Relaxed surfaces of AlAuNi2 (P4/mmm)

Miller indices refer to the conventional cell with roughly a = 2.9 Å, c = 6.4 Å. A slab's termination, or an adsorbate's site, needn't be the most stable one. Unless it was free, the lattice is the bulk crystal's, which may come from another functional.

A (110) slab (7 Al, 7 Au and 14 Ni atoms), relaxed in r2SCAN:
28
Lattice="4.0624 0 0 0 6.2015 0 0 0 26.4073" pbc="T T F"
Al 0 0 7.019
Au 0 3.101 7.067
Ni 2.031 1.305 7.244
Ni 2.031 4.897 7.244
Ni 0 1.36 9.109
Au 2.031 3.101 9.127
Ni 0 4.842 9.109
Al 2.031 0 9.195
Al 0 0 11.157
Ni 2.031 1.365 11.187
Au 0 3.101 11.161
Ni 2.031 4.836 11.187
Al 2.031 0 13.204
Ni 0 1.353 13.204
Au 2.031 3.101 13.204
Ni 0 4.849 13.204
Ni 2.031 1.365 15.22
Au 0 3.101 15.247
Ni 2.031 4.836 15.22
Al 0 0 15.251
Al 2.031 0 17.212
Ni 0 1.36 17.298
Au 2.031 3.101 17.281
Ni 0 4.842 17.298
Ni 2.031 1.305 19.164
Ni 2.031 4.897 19.164
Au 0 3.101 19.341
Al 0 0 19.388

A (001) slab (6 Al, 6 Au and 12 Ni atoms), relaxed in r2SCAN with the first 10 atoms held:
24
Lattice="2.8726 0 0 0 5.7451 0 0 0 32.8246" pbc="T T F"
Au 0 0 13.312
Au 0 2.873 13.312
Ni 1.436 1.436 15.056
Ni 1.436 4.309 15.056
Al 0 0 16.412
Al 0 2.873 16.412
Ni 1.436 1.436 17.769
Ni 1.436 4.309 17.769
Au 0 0 19.513
Au 0 2.873 19.513
Au 0 0 7.205
Ni 1.436 1.365 8.884
Ni 1.436 4.38 8.884
Al 0 2.873 10.109
Al 0 0 10.282
Ni 1.436 1.487 11.563
Ni 1.436 4.258 11.563
Ni 1.436 1.386 21.262
Ni 1.436 4.359 21.262
Al 0 2.873 22.542
Al 0 0 22.715
Ni 1.436 1.507 23.941
Ni 1.436 4.238 23.941
Au 0 2.873 25.62

A (102) slab (7 Al, 7 Au and 14 Ni atoms), relaxed in r2SCAN with the first 12 atoms held:
28
Lattice="2.8726 0 0 0 8.4537 0 0 0 27.1271" pbc="T T F"
Ni 1.436 4.568 11.325
Al 0 2.597 11.456
Au 0 6.824 11.456
Ni 1.436 0.626 11.588
Ni 1.436 2.616 13.432
Al 0 0.645 13.564
Au 0 4.872 13.564
Ni 1.436 7.127 13.695
Ni 1.436 0.664 15.539
Au 0 2.92 15.671
Al 0 7.146 15.671
Ni 1.436 5.175 15.803
Au 0 2.252 7.173
Al 0 6.449 7.168
Ni 1.436 8.4 7.28
Ni 1.436 4.47 7.454
Ni 1.436 6.621 9.172
Au 0 0.409 9.394
Ni 1.436 2.669 9.439
Al 0 4.654 9.385
Au 0 0.881 17.733
Al 0 5.09 17.742
Ni 1.436 7.075 17.688
Ni 1.436 3.122 17.955
Ni 1.436 5.274 19.673
Ni 1.436 1.344 19.847
Al 0 3.295 19.959
Au 0 7.491 19.954

A (111) slab (14 Al, 14 Au and 28 Ni atoms), relaxed in r2SCAN with the first 22 atoms held:
56
Lattice="6.8345 0 0 -2.4147 7.7577 0 0 0 27.7321" pbc="T T F"
Ni 2.585 2.932 11.514
Ni 1.378 6.811 11.514
Al 4.42 1.376 11.936
Al 3.212 5.255 11.936
Ni 5.047 3.698 12.358
Ni 3.84 7.577 12.358
Au 0.399 2.251 12.901
Au -0.808 6.13 12.901
Ni 2.585 0.805 13.444
Ni 1.378 4.684 13.444
Al 3.212 3.127 13.866
Al 2.005 7.006 13.866
Ni 5.047 1.571 14.288
Ni 3.84 5.45 14.288
Au 0.399 0.124 14.831
Au -0.808 4.003 14.831
Ni 1.378 2.556 15.374
Ni 0.171 6.435 15.374
Al 3.212 1 15.796
Al 2.005 4.879 15.796
Ni 3.84 3.322 16.219
Ni 2.632 7.201 16.219
Au 3.067 0.974 7.239
Ni 3.82 3.381 7.864
Ni 2.63 7.179 7.894
Al 5.647 1.763 8.03
Al 4.524 5.691 8.082
Ni 0.631 0.247 8.529
Ni -0.672 4.028 8.642
Au 1.525 2.698 8.84
Au 0.325 6.415 8.82
Ni 2.58 5.098 9.501
Ni 3.791 1.14 9.661
Al 4.388 3.504 10.072
Al 3.288 7.399 10.067
Ni -0.567 1.986 10.428
Ni -1.738 5.808 10.488
Au 0.471 4.399 10.944
Au 1.614 0.51 10.951
Au 6.018 1.866 16.781
Au 4.747 5.734 16.788
Ni 0.121 4.326 17.244
Ni 1.365 0.39 17.304
Al 1.929 2.735 17.665
Al 0.83 6.63 17.66
Ni 3.841 1.235 18.071
Ni 2.637 5.035 18.231
Au 4.893 3.719 18.912
Au 3.693 7.436 18.892
Ni -0.945 6.106 19.09
Ni 0.167 2.129 19.203
Al 1.985 0.612 19.702
Al 0.694 4.442 19.651
Ni 2.587 2.954 19.838
Ni 1.397 6.753 19.868
Au 4.565 1.401 20.493
